Computed properties of Lu3AlO (Pm-3m)

This crystal was built from Sc3AlO (Pm-3m; itself a constructed crystal) by replacing Sc by Lu.

How was it computed?
Structure relaxed by PBEsol in the program VASP. Also run on that structure: the hybrid HSE06 (VASP). Relaxed separately: the machine-learned potential MACE-MPA-0 and r2SCAN (VASP).

Computing times, on virtual CPUs of a shared AMD EPYC server
Method | k-points | One run
PBEsol (VASP) | 9×9×9 | 2 min on 1 CPU
r2SCAN (VASP) | 9×9×9 | 2.5 min on 2 CPUs
mBEEF (VASP) | 9×9×9 | 3.3 min on 2 CPUs
HSE06 (VASP) | 8×8×8 | 42 min on 16 CPUs
MACE-MPA-0 | n/a | under 1 s on 1 CPU
One run is the wall time to compute the 5-atom cell from scratch, at fixed geometry with those k-points, plus any analysis of its bands, orbitals and charges, which differs between methods. HSE06 (VASP) takes its exact exchange from every second k-point along each axis.

HSE06 tends to make a metal's bands too wide and its moments too large, so a GGA is often nearer to measurement. The density of states is a broadened average over interpolated bands, and can be 20% or more from the value at the Fermi level itself.

What does the calculation predict?
Property | Method and value
Formation energy (eV/atom) | PBEsol gives −1.354, MACE-MPA-0 gives −1.413, r2SCAN gives −1.412
Volume per atom (Å³) | PBEsol gives 18.85, MACE-MPA-0 gives 20.34, r2SCAN gives 19.29
Bulk modulus (GPa) | PBEsol gives 99, MACE-MPA-0 gives 83, r2SCAN gives 97
Density of states at E_F (states/eV per atom) | PBEsol gives 0.60, HSE06 gives 0.53, r2SCAN gives 0.63
Shear modulus (GPa) | PBEsol gives 57, MACE-MPA-0 gives 51, r2SCAN gives 54
Debye temperature from elasticity (K) | PBEsol gives 297, MACE-MPA-0 gives 284, r2SCAN gives 291
Highest phonon at Γ (cm⁻¹) | MACE-MPA-0 gives 290, r2SCAN gives 431

It has no band gap in PBEsol, and the states at the Fermi level are mainly Lu d. It has none in HSE06 either.

What is known of its stability?
At 0 K, r2SCAN finds no imaginary vibration at the zone centre, though MACE-MPA-0 finds a vibration that is very soft or unstable.

Where are the atoms?
The crystal is cubic, Pm-3m (No. 221), with a = 4.551 Å. Its sites are O 1b (1/2, 1/2, 1/2); Al 1a (0, 0, 0); Lu 3c (0, 1/2, 1/2).